Relaxed structures from a DFT study of these cases:
- an O vacancy near the interface of amorphous Al2O3 on amorphous InGaZn4O7
- an O vacancy with added F near the interface of amorphous Al2O3 on amorphous InGaZn4O7

They can include metastable forms and reference structures, such as a clean host or a free molecule. Learned potentials proposed many of the starting structures, and made any amorphous part.

A periodic cell (Al52FGa11In11O154Zn44, net moment 1 μB), relaxed in r2SCAN:
273
Lattice="11 0 0 0 11 0 0 0 25.5228" pbc="T T T"
Al 3.609 1.337 0.034
Zn 3.547 4.41 0.058
Zn 0.528 1.282 0.227
O 5.529 3.97 0.18
O 8.515 7.682 0.162
Al 10.79 4.542 0.382
Zn 2.187 7.011 0.438
Zn 5.03 8.67 0.36
Ga 6.63 0.476 0.52
Zn 10.46 7.901 0.478
O 7.017 9.714 0.568
In 7.322 5.809 0.759
O 3.157 8.862 0.791
O 2.936 5.597 1.442
O 5.878 7.258 1.427
Zn 8.614 2.206 1.495
O 3.954 1.853 1.687
O 10.425 1.516 1.84
O 7.77 3.935 1.975
O 6.858 1.333 2.13
O 10.851 4.451 2.138
O 0.844 7.587 2.091
In 7.718 8.442 2.131
In 5.684 3.167 2.299
Zn 4.388 6.515 2.43
O 8.431 6.504 2.531
Zn 1.337 5.69 2.646
Zn 2.361 8.912 2.665
Zn 10.741 10.853 2.83
O 9.54 9.312 2.951
O 1.68 10.69 2.97
Ga 3.049 0.952 3.062
Zn 0.324 2.735 3.202
O 4.866 4.87 3.322
In 8.907 4.788 3.628
Zn 10.55 7.728 3.618
O 3.768 7.919 3.651
O 6.95 9.588 3.661
O 2.165 2.436 3.798
O 4.405 10.977 3.82
Zn 6.315 0.615 3.879
O 5.503 2.503 4.394
O 1.947 5.471 4.482
Zn 5.255 8.961 4.46
Ga 8.642 10.008 4.612
O 10.173 3.341 4.702
In 3.413 3.841 4.717
O 10.28 0.147 4.792
Zn 5.745 5.755 4.833
O 0.946 8.391 4.898
O 9.943 6.302 4.96
Zn 2.611 7.295 5.128
O 7.564 5.008 5.286
O 7.678 0.435 5.37
Zn 0.978 10.326 5.358
O 6.361 7.395 5.565
Zn 4.319 0.562 5.692
In 0.352 4.813 5.766
O 8.942 8.634 5.798
Zn 9.441 1.589 5.906
Ga 8.138 6.861 5.9
O 4.67 4.673 6.107
O 2.473 0.268 6.181
In 6.469 3.249 6.195
O 5.056 9.775 6.222
O 1.873 3.595 6.657
In 10.751 7.955 6.665
O 3.299 7.734 6.864
Zn 6.652 10.81 6.928
O 5.42 1.472 7.047
Zn 1.558 1.673 7.033
O 8.219 2.471 7.153
Zn 5.399 8.159 7.255
O 0.598 6.17 7.436
O 0.801 9.55 7.431
Zn 2.907 9.624 7.389
O 10.737 1.498 7.58
O 8.774 6.891 7.723
Zn 4.702 5.127 7.99
O 6.265 4.037 8.23
Zn 2.374 6.799 8.24
O 6.773 9.601 8.427
Zn 9.731 2.884 8.529
Ga 2.003 3.852 8.523
O 5.625 6.76 8.547
Zn 4.263 1.205 8.58
Zn 0.075 10.869 8.641
Zn 7.022 2.346 8.791
O 2.595 2.139 8.909
Zn 7.32 5.625 8.854
Zn 10.268 5.723 8.947
O 3.883 10.32 8.937
O 3.142 5.134 9.151
In 8.375 8.507 9.16
O 8.814 4.479 9.344
O 0.424 4.014 9.419
O 9.547 10.148 9.691
O 5.717 1.398 9.939
O 2.37 7.745 9.86
O 8.596 2.049 10.072
Zn 5.714 10.231 10.071
O 10.444 7.159 10.244
O 1.184 10.982 10.261
O 7.547 7.079 10.431
Zn 5.543 7.287 10.401
In 2.863 9.621 10.688
Ga 8.583 0.378 10.816
In 2.164 1.712 10.984
Ga 8.449 3.687 11.099
Ga 1.086 7.274 11.054
Zn 3.483 5.121 11.216
O 6.627 3.911 11.344
O 4.78 8.848 11.252
O 7.203 10.352 11.335
Ga 5.437 2.481 11.385
Zn 0.431 4.407 11.374
Zn 10.807 9.997 11.407
O 3.738 3.202 11.566
Zn 8.997 6.95 11.735
O 3.496 0.324 11.819
O 9.628 4.948 11.838
O 4.952 6.145 11.947
O 1.203 8.819 12.05
O 1.715 5.783 12.051
O 9.784 0.421 12.198
O 0.739 2.67 12.166
O 9.41 8.642 12.659
Zn 6.489 5.312 12.757
O 8.467 2.651 12.879
Zn 4.742 7.847 12.976
Zn 7.755 9.582 13.012
O 5.653 1.621 13.122
Ga 10.193 1.988 13.128
Al 4.133 0.542 13.417
O 8.014 6.23 13.609
Zn 0.024 8.588 13.69
Zn 9.681 5.286 13.788
O 3.019 7.536 13.878
Zn 4.302 3.283 13.992
Al 2.012 6.079 14.01
Ga 7.117 2.429 14.099
Zn 1.58 2.69 14.142
O 6.343 8.317 14.103
O 2.719 4.437 14.23
O 0.234 6.672 14.236
O 3.206 1.672 14.296
O 6.181 4.076 14.315
O 4.232 9.988 14.328
O 0.21 1.255 14.422
O 10.535 3.731 14.386
O 7.217 10.629 14.599
O 1.245 9.626 14.84
Al 2.866 8.926 14.935
Al 7.579 7.312 14.96
Al 5.791 9.757 15.239
Al 0.376 0.002 15.555
O 7.799 1.889 15.751
O 9.038 7.829 15.846
Al 8.135 0.182 15.963
Al 5.891 4.767 16.033
O 4.356 5.701 16.001
O 1.843 6.02 16.005
O 9.721 10.424 15.952
O 4.584 3.252 16.134
Al 10.753 3.768 16.104
Al 2.975 4.428 16.134
Al 0.202 6.706 16.059
O 6.85 6.36 16.234
O 1.49 3.26 16.262
O 5.319 0.162 16.543
O 10.098 5.418 16.573
O 3.191 8.423 16.587
O 6.347 8.897 16.694
O 7.383 4.143 16.964
Al 9.735 8.967 16.962
O 0.907 0.528 17.069
Al 4.823 1.786 17.078
O 0.333 8.19 17.072
O 9.85 2.849 17.235
Al 3.491 6.496 17.383
Al 1.606 2 17.53
Al 7.952 2.528 17.511
Al 8.508 5.398 17.483
O 7.733 0.014 17.713
Al 6.403 7.465 17.787
Al 1.928 8.66 17.822
O 3.278 1.541 17.935
O 3.076 4.72 17.926
Al 6.07 10.25 17.963
O 6.153 2.324 18.188
O 5.006 6.569 18.428
O 7.768 6.616 18.559
O 2.414 7.2 18.623
O 9.482 9.436 18.663
O 2.217 10.036 18.846
O 1.081 2.934 18.937
O 8.769 1.905 19.095
Al 10.177 3.082 19.086
O 9.154 4.584 19.053
O 5.983 8.828 19.077
Al 8.931 0.141 19.227
Al 3.322 0.351 19.249
O 5.08 0.133 19.32
Al 2.509 4.179 19.475
Al 5.732 3.087 19.7
O 6.439 4.685 20.027
Al 10.007 8.502 20.05
O 3.935 3.087 20.104
O 1.132 5.293 20.061
Al 8.172 5.636 20.099
Al 5.178 5.925 20.062
O 0.731 8.409 20.162
O 10.675 0.254 20.263
Al 2.021 6.961 20.331
O 9.35 6.984 20.448
Al 1.181 10.143 20.426
O 3.564 5.563 20.636
Al 5.036 8.638 20.562
O 7.754 10.804 20.554
Al 6.1 0.336 20.843
O 2.45 0.413 20.801
O 10.491 3.041 20.949
O 3.312 8.32 20.987
O 5.913 2.062 21.14
O 5.844 7.146 21.182
Al 0.572 4.353 21.406
O 9.511 9.178 21.634
Al 10.736 1.427 21.661
O 5.301 9.979 21.656
Al 4.268 2.61 21.84
O 2.178 3.755 22.041
O 8.323 5.55 21.971
O 1.831 6.627 22.143
Al 9.02 7.306 22.163
Al 8.394 10.469 22.224
O 0.939 10.065 22.377
O 9.234 1.117 22.532
Al 3.272 5.317 22.506
Al 2.344 0.306 22.596
O 3.96 1.137 22.781
O 4.72 4.064 22.813
Al 2.979 8.047 22.761
O 1.064 1.618 22.917
O 10.754 4.804 22.938
O 6.834 0.312 23.005
O 7.623 7.936 22.984
Al 5.973 7.209 23.071
Al 8.97 4.518 23.166
O 4.214 6.794 23.173
O 10.425 7.477 23.258
O 7.593 3.369 23.424
Al 10.604 9.294 23.379
Al 5.068 10.549 23.382
O 3.257 9.817 23.483
Al 7.907 1.625 23.575
Al 0.816 6.36 23.664
Al 1.655 3.233 23.766
O 8.953 9.926 23.894
Al 6.041 4.215 23.993
O 2.239 5.069 24.089
O 5.747 8.848 24.089
O 6.59 5.864 24.197
O 1.93 7.839 24.239
Al 7.692 8.858 24.558
O 3.039 2.748 24.762
F 9.145 4.679 25.031
Al 2.095 9.56 25.003
O 5.036 0.386 25.087
O 0.371 3.124 25.083
O 0.274 9.51 25.096
O 8.003 1.467 25.296
O 2.156 0.328 25.416
O 0.268 6.131 25.41

A periodic cell (Al52FGa11In11O154Zn44, charge +1), relaxed in r2SCAN:
273
Lattice="11 0 0 0 11 0 0 0 25.5228" pbc="T T T"
Zn 0.524 1.373 0.169
O 5.582 3.922 0.216
O 8.486 7.704 0.201
Zn 4.98 8.697 0.332
Zn 2.115 6.968 0.433
Zn 10.446 7.87 0.421
Ga 6.603 0.506 0.519
Al 10.452 4.525 0.599
In 7.345 5.832 0.637
O 6.989 9.747 0.591
O 3.126 8.881 0.777
Zn 8.736 2.158 1.334
O 5.874 7.295 1.336
O 8.752 4.098 1.422
O 3.046 5.637 1.399
O 3.881 1.771 1.651
O 10.514 1.476 1.874
O 6.898 1.506 2.086
O 0.939 7.568 2.133
In 7.699 8.412 2.125
In 5.455 3.087 2.254
O 0.099 4.474 2.302
Zn 4.478 6.527 2.392
O 8.086 6.382 2.603
Zn 2.442 8.882 2.649
Zn 1.529 5.692 2.669
Zn 10.776 10.79 2.78
O 9.582 9.242 2.919
Ga 3.069 0.896 3.093
O 1.714 10.63 3.072
Zn 0.417 2.707 3.22
O 4.91 4.846 3.268
In 9.092 4.801 3.537
Zn 10.688 7.772 3.649
O 7.01 9.636 3.625
O 3.855 7.906 3.65
O 4.479 10.979 3.808
Zn 6.382 0.654 3.854
O 2.253 2.403 3.851
O 5.522 2.505 4.367
Zn 5.351 8.937 4.438
O 2.076 5.476 4.53
Ga 8.697 10.004 4.583
O 10.259 3.319 4.737
Zn 5.885 5.702 4.724
O 10.328 0.121 4.76
In 3.472 3.817 4.784
O 10.024 6.281 4.879
O 1.024 8.368 4.967
Zn 2.715 7.307 5.144
O 7.681 4.93 5.197
O 7.744 0.451 5.335
Zn 1.047 10.323 5.299
O 6.441 7.339 5.519
Zn 4.369 0.479 5.706
In 0.435 4.819 5.735
O 9.013 8.6 5.723
Ga 8.216 6.828 5.841
Zn 9.506 1.583 5.891
O 4.781 4.689 6.072
O 2.519 0.232 6.195
In 6.54 3.235 6.176
O 5.199 9.751 6.185
O 1.934 3.583 6.646
In 10.782 7.96 6.7
O 3.36 7.76 6.885
Zn 6.74 10.822 6.92
O 5.459 1.463 7.017
Zn 1.617 1.65 7.044
O 8.258 2.429 7.152
Zn 5.459 8.155 7.235
O 0.641 6.149 7.404
O 0.805 9.557 7.462
Zn 2.859 9.603 7.455
O 10.785 1.51 7.561
O 8.86 6.902 7.673
Zn 4.761 5.127 7.962
O 6.317 4.032 8.201
Zn 2.425 6.781 8.227
O 6.843 9.607 8.419
Zn 9.76 2.868 8.53
Ga 2.049 3.842 8.521
O 5.678 6.759 8.524
Zn 4.307 1.197 8.567
Zn 0.085 10.893 8.653
Zn 7.054 2.345 8.793
O 2.631 2.126 8.889
Zn 7.353 5.616 8.861
Zn 10.303 5.712 8.937
O 3.917 10.313 8.925
O 3.194 5.133 9.113
In 8.428 8.498 9.175
O 8.849 4.47 9.324
O 0.464 4.02 9.399
O 9.569 10.161 9.692
O 2.356 7.766 9.82
O 5.745 1.399 9.927
O 8.623 2.048 10.069
Zn 5.743 10.218 10.056
O 10.44 7.178 10.203
O 1.212 10.995 10.254
O 7.573 7.061 10.406
Zn 5.568 7.28 10.387
In 2.885 9.621 10.688
Ga 8.59 0.378 10.822
In 2.188 1.717 10.987
Ga 1.081 7.289 11.026
Ga 8.461 3.684 11.098
Zn 3.49 5.126 11.218
O 4.796 8.835 11.233
O 6.636 3.919 11.313
O 7.216 10.341 11.329
Ga 5.448 2.483 11.375
Zn 0.445 4.404 11.37
Zn 10.835 10.029 11.415
O 3.745 3.206 11.519
Zn 9.002 6.946 11.739
O 3.527 0.323 11.799
O 9.64 4.954 11.821
O 4.963 6.149 11.928
O 1.717 5.797 12.014
O 1.211 8.824 12.03
O 9.79 0.429 12.201
O 0.741 2.668 12.151
O 9.408 8.645 12.637
Zn 6.487 5.304 12.75
O 8.457 2.654 12.866
Zn 4.742 7.845 12.973
Zn 7.754 9.582 13.02
O 5.658 1.626 13.106
Ga 10.19 2.001 13.133
Al 4.144 0.54 13.406
O 8.011 6.23 13.593
Zn 0.018 8.586 13.674
Zn 9.679 5.286 13.78
O 3.014 7.54 13.867
Zn 4.298 3.283 14.006
Al 2.002 6.088 14.008
Ga 7.111 2.435 14.098
Zn 1.574 2.685 14.144
O 6.339 8.315 14.1
O 2.707 4.441 14.21
O 0.22 6.67 14.212
O 3.203 1.675 14.261
O 6.168 4.08 14.306
O 4.225 9.986 14.319
O 0.21 1.248 14.414
O 10.513 3.716 14.37
O 7.202 10.629 14.596
O 1.229 9.619 14.824
Al 2.854 8.927 14.933
Al 7.576 7.309 14.952
Al 5.778 9.758 15.242
Al 0.356 10.992 15.545
O 7.771 1.891 15.751
O 9.043 7.824 15.83
Al 8.113 0.187 15.965
Al 5.868 4.771 16.03
O 4.339 5.713 15.987
O 1.818 6.029 15.984
Al 0.169 6.714 16.044
O 9.698 10.426 15.951
O 4.561 3.254 16.128
Al 10.724 3.761 16.093
Al 2.953 4.44 16.118
O 1.468 3.261 16.247
O 6.853 6.355 16.229
O 5.294 0.169 16.54
O 10.067 5.413 16.544
O 3.167 8.429 16.589
O 6.33 8.901 16.697
O 7.349 4.137 16.956
Al 9.717 8.968 16.961
O 0.902 0.509 17.056
Al 4.797 1.792 17.088
O 0.316 8.195 17.07
O 9.825 2.832 17.221
Al 3.469 6.512 17.375
Al 1.577 1.993 17.513
Al 7.911 2.529 17.521
Al 8.465 5.41 17.451
O 7.698 0.023 17.712
Al 6.372 7.475 17.794
Al 1.906 8.674 17.832
O 3.247 1.551 17.937
O 3.053 4.735 17.9
Al 6.031 10.258 17.968
O 6.113 2.336 18.211
O 4.981 6.565 18.423
O 7.737 6.62 18.552
O 2.391 7.207 18.626
O 9.442 9.431 18.66
O 1.048 2.934 18.918
O 2.195 10.046 18.87
O 9.124 4.582 19.02
O 8.738 1.904 19.095
Al 10.143 3.079 19.065
O 5.923 8.834 19.077
Al 8.886 0.137 19.222
O 5.042 0.148 19.321
Al 3.284 0.378 19.272
Al 2.48 4.178 19.428
Al 5.665 3.089 19.73
O 6.396 4.684 20.035
O 1.128 5.275 20.049
O 3.861 3.095 20.096
Al 8.149 5.628 20.073
Al 5.149 5.938 20.067
Al 9.971 8.499 20.05
O 0.695 8.412 20.168
O 10.636 0.239 20.263
Al 1.992 6.959 20.336
O 9.317 6.981 20.443
Al 1.152 10.142 20.437
O 7.698 10.8 20.543
Al 4.968 8.654 20.563
O 3.542 5.574 20.655
O 2.403 0.437 20.837
Al 6.048 0.353 20.856
O 10.458 3.032 20.933
O 3.248 8.324 20.997
O 5.79 2.065 21.178
O 5.794 7.173 21.191
Al 0.599 4.301 21.373
O 9.461 9.159 21.641
O 5.209 10.007 21.65
Al 10.682 1.417 21.654
Al 4.1 2.64 21.867
O 8.302 5.516 21.926
O 2.191 3.71 22.076
O 1.772 6.615 22.152
Al 8.971 7.275 22.165
Al 8.345 10.457 22.206
O 0.877 10.076 22.398
O 9.173 1.105 22.496
Al 3.229 5.334 22.519
Al 2.256 0.326 22.642
Al 2.901 8.043 22.767
O 3.849 1.174 22.881
O 4.651 4.055 22.875
O 10.801 4.726 22.908
O 6.775 0.306 22.974
O 0.956 1.646 22.964
O 7.588 7.884 23.028
Al 8.991 4.454 23.059
Al 5.909 7.22 23.071
O 4.15 6.816 23.185
O 10.37 7.448 23.275
O 7.568 3.35 23.394
Al 10.542 9.277 23.376
Al 5.008 10.553 23.38
Al 7.853 1.61 23.533
O 3.198 9.802 23.494
Al 0.74 6.314 23.698
Al 1.47 3.319 23.821
O 8.897 9.923 23.884
Al 6.033 4.189 23.976
O 2.173 5.093 24.104
O 5.719 8.88 24.078
O 6.449 5.863 24.198
O 1.853 7.816 24.259
Al 7.643 8.871 24.566
F 9.029 5.022 24.713
O 2.835 2.78 24.866
Al 2.032 9.539 25.001
O 5.008 0.412 25.086
O 0.133 3.194 25.133
O 0.21 9.488 25.105
O 7.992 1.409 25.244
O 2.085 0.313 25.376
Al 3.532 1.327 25.479
Zn 3.524 4.433 25.52
O 0.165 6.061 25.496

A periodic cell (Al52FGa11In11O154Zn44, charge +1), relaxed in HSE06:
273
Lattice="11 0 0 0 11 0 0 0 25.5228" pbc="T T T"
Al 3.644 1.324 0.011
Zn 3.707 4.416 -0.002
O 5.709 3.967 0.142
O 8.555 7.668 0.149
Zn 0.573 1.319 0.232
Zn 5.079 8.63 0.324
Al 10.801 4.537 0.4
Zn 2.224 6.985 0.388
Zn 10.502 7.875 0.391
Ga 6.644 0.433 0.523
O 7.026 9.673 0.554
In 7.409 5.758 0.708
O 3.198 8.853 0.741
O 3.03 5.593 1.378
O 5.943 7.208 1.384
Zn 8.626 2.203 1.503
O 3.988 1.845 1.668
O 10.456 1.515 1.848
O 6.856 1.281 2.13
O 7.784 3.857 2.147
O 0.909 7.561 2.081
In 7.757 8.395 2.094
O 10.966 4.447 2.158
In 5.745 3.139 2.299
Zn 4.45 6.507 2.394
O 8.459 6.459 2.505
Zn 1.444 5.674 2.604
Zn 2.409 8.909 2.604
Zn 10.77 10.837 2.821
O 9.565 9.291 2.93
O 1.714 10.689 2.909
Ga 3.077 0.945 3.035
Zn 0.361 2.749 3.195
O 4.899 4.849 3.295
Zn 10.599 7.716 3.581
O 3.799 7.902 3.624
O 6.976 9.534 3.618
In 8.941 4.793 3.66
O 2.213 2.426 3.8
O 4.406 10.99 3.842
Zn 6.308 0.595 3.883
O 5.528 2.517 4.388
Zn 5.306 8.911 4.448
O 2.018 5.447 4.467
Ga 8.64 9.966 4.57
O 10.223 3.356 4.711
In 3.478 3.823 4.654
O 10.271 0.119 4.778
Zn 5.778 5.694 4.826
O 10.014 6.272 4.945
O 0.951 8.37 4.909
Zn 2.637 7.311 5.103
O 7.604 5.018 5.32
O 7.681 0.382 5.351
Zn 0.926 10.285 5.406
O 6.333 7.353 5.566
Zn 4.258 0.455 5.727
In 0.418 4.81 5.724
O 8.942 8.573 5.732
Zn 9.42 1.53 5.924
Ga 8.104 6.851 5.913
O 4.669 4.631 6.093
O 2.415 0.217 6.235
In 6.446 3.204 6.208
O 5.095 9.731 6.197
In 10.723 7.882 6.626
O 1.834 3.579 6.685
O 3.256 7.728 6.876
Zn 6.637 10.795 6.919
O 5.375 1.439 7.029
Zn 1.538 1.667 7.058
O 8.183 2.422 7.149
Zn 5.341 8.133 7.252
O 0.574 6.127 7.423
O 0.708 9.486 7.439
Zn 2.79 9.58 7.466
O 10.71 1.463 7.589
O 8.776 6.919 7.717
Zn 4.699 5.112 7.98
O 6.258 4.024 8.214
Zn 2.337 6.774 8.251
O 6.769 9.622 8.448
Zn 9.704 2.845 8.544
Ga 1.982 3.837 8.542
O 5.621 6.745 8.546
Zn 4.242 1.177 8.587
Zn 0.037 10.832 8.657
Zn 7.002 2.348 8.818
O 2.572 2.124 8.918
Zn 7.313 5.609 8.862
O 3.846 10.295 8.938
Zn 10.266 5.702 8.98
O 3.131 5.12 9.129
In 8.338 8.505 9.155
O 8.801 4.456 9.342
O 0.412 4.002 9.441
O 9.516 10.117 9.708
O 5.687 1.395 9.944
O 2.341 7.748 9.858
O 8.574 2.033 10.084
Zn 5.706 10.232 10.094
O 10.458 7.124 10.275
O 1.175 10.957 10.256
O 7.55 7.077 10.419
Zn 5.54 7.273 10.407
In 2.853 9.608 10.703
Ga 8.575 0.364 10.831
In 2.144 1.685 10.989
Ga 8.435 3.669 11.114
Ga 1.093 7.261 11.081
Zn 3.477 5.104 11.234
O 4.765 8.836 11.247
Ga 5.407 2.47 11.396
O 6.615 3.886 11.356
Zn 0.42 4.388 11.407
Zn 10.796 9.969 11.411
O 7.189 10.366 11.362
O 3.71 3.183 11.54
Zn 8.995 6.95 11.737
O 3.472 0.31 11.828
O 9.61 4.927 11.847
O 4.949 6.139 11.952
O 1.715 5.769 12.065
O 1.204 8.809 12.064
O 9.791 0.412 12.19
O 0.731 2.64 12.168
O 9.413 8.637 12.676
Zn 6.478 5.294 12.774
O 8.46 2.629 12.887
Zn 4.731 7.845 12.983
Zn 7.758 9.584 13.025
O 5.623 1.62 13.129
Ga 10.187 1.966 13.134
Al 4.108 0.538 13.424
O 8.007 6.229 13.614
Zn 0.032 8.587 13.715
Zn 9.683 5.288 13.798
O 3.012 7.536 13.9
Zn 4.279 3.266 14.046
Al 2.011 6.077 14.046
Ga 7.098 2.417 14.095
O 6.34 8.323 14.109
Zn 1.553 2.683 14.171
O 3.178 1.663 14.296
O 6.158 4.06 14.325
O 2.689 4.425 14.268
O 0.24 6.671 14.257
O 4.223 9.989 14.339
O 10.545 3.725 14.382
O 0.18 1.254 14.456
O 7.211 10.639 14.605
O 1.242 9.641 14.876
Al 7.577 7.32 14.959
Al 2.857 8.929 14.954
Al 5.788 9.769 15.239
Al 0.366 0.014 15.597
O 7.778 1.887 15.743
O 9.028 7.825 15.868
Al 8.133 0.186 15.966
Al 5.868 4.763 16.037
O 4.34 5.692 16.007
O 1.84 6.028 16.036
O 9.71 10.415 15.964
Al 10.726 3.756 16.099
Al 0.193 6.702 16.077
O 4.55 3.247 16.152
Al 2.952 4.422 16.167
O 6.846 6.355 16.224
O 1.453 3.275 16.341
O 10.071 5.41 16.538
O 5.295 0.171 16.558
O 3.179 8.416 16.601
O 6.369 8.926 16.687
O 7.355 4.142 16.96
Al 9.725 8.967 16.983
O 0.859 0.562 17.114
Al 4.782 1.787 17.102
O 0.319 8.184 17.09
O 9.801 2.845 17.22
Al 8.469 5.425 17.421
Al 3.474 6.513 17.372
Al 7.907 2.518 17.497
Al 1.542 2.025 17.625
O 7.736 0.062 17.72
Al 6.394 7.495 17.768
Al 1.914 8.66 17.834
O 3.08 4.724 17.948
O 3.236 1.568 17.975
Al 6.076 10.276 17.962
O 6.133 2.327 18.179
O 5 6.601 18.407
O 7.772 6.654 18.512
O 2.406 7.203 18.63
O 9.493 9.474 18.679
O 2.214 10.043 18.843
Al 10.11 3.116 19.034
O 9.162 4.633 19.014
O 8.737 1.949 19.123
O 0.951 2.911 19.062
O 5.988 8.848 19.059
Al 8.937 0.176 19.234
O 5.086 0.147 19.32
Al 3.329 0.346 19.25
Al 2.627 4.263 19.543
Al 5.754 3.099 19.693
O 6.455 4.705 19.968
Al 8.168 5.698 20.024
Al 5.212 5.95 20.029
O 3.974 3.101 20.108
O 1.183 5.295 20.067
Al 10.003 8.552 20.084
O 10.691 0.326 20.248
O 0.734 8.438 20.174
Al 2.026 7.005 20.336
O 9.307 7.051 20.445
Al 1.183 10.178 20.421
O 3.618 5.562 20.627
Al 5.061 8.648 20.55
O 7.771 10.82 20.558
O 2.466 0.424 20.793
Al 6.116 0.352 20.841
O 3.34 8.322 20.972
O 5.946 2.078 21.128
O 10.295 3.144 21.182
O 5.882 7.155 21.153
Al 0.693 4.329 21.401
O 5.33 9.984 21.643
Al 10.767 1.391 21.703
O 9.574 9.25 21.651
Al 4.308 2.628 21.848
O 8.388 5.442 21.84
O 2.28 3.739 22.021
O 1.883 6.621 22.125
Al 9.053 7.163 22.193
Al 8.399 10.459 22.229
O 0.937 10.144 22.365
Al 9.212 4.086 22.472
Al 3.35 5.331 22.505
Al 2.377 0.328 22.585
O 9.278 1.087 22.57
Al 3.021 8.045 22.744
O 3.996 1.14 22.764
O 4.82 4.071 22.81
O 1.109 1.674 22.89
O 10.848 4.811 22.904
O 6.857 0.318 22.998
Al 6.019 7.206 23.045
O 7.683 7.893 22.956
O 4.262 6.807 23.148
O 10.471 7.472 23.219
O 7.771 3.329 23.317
Al 10.604 9.299 23.329
Al 5.097 10.546 23.368
O 3.28 9.818 23.451
Al 7.951 1.587 23.608
Al 0.848 6.342 23.633
Al 1.725 3.265 23.784
Al 6.222 4.219 23.919
O 8.951 9.918 23.901
O 5.798 8.838 24.048
O 2.318 5.071 24.062
O 6.624 5.885 24.169
O 1.964 7.835 24.204
Al 7.719 8.82 24.539
O 3.121 2.757 24.749
O 0.3 9.495 25.048
Al 2.118 9.556 24.964
O 5.06 0.36 25.076
O 0.454 3.146 25.091
O 7.993 1.464 25.32
O 2.178 0.334 25.376
F 9.124 4.557 25.448
O 0.316 6.11 25.38
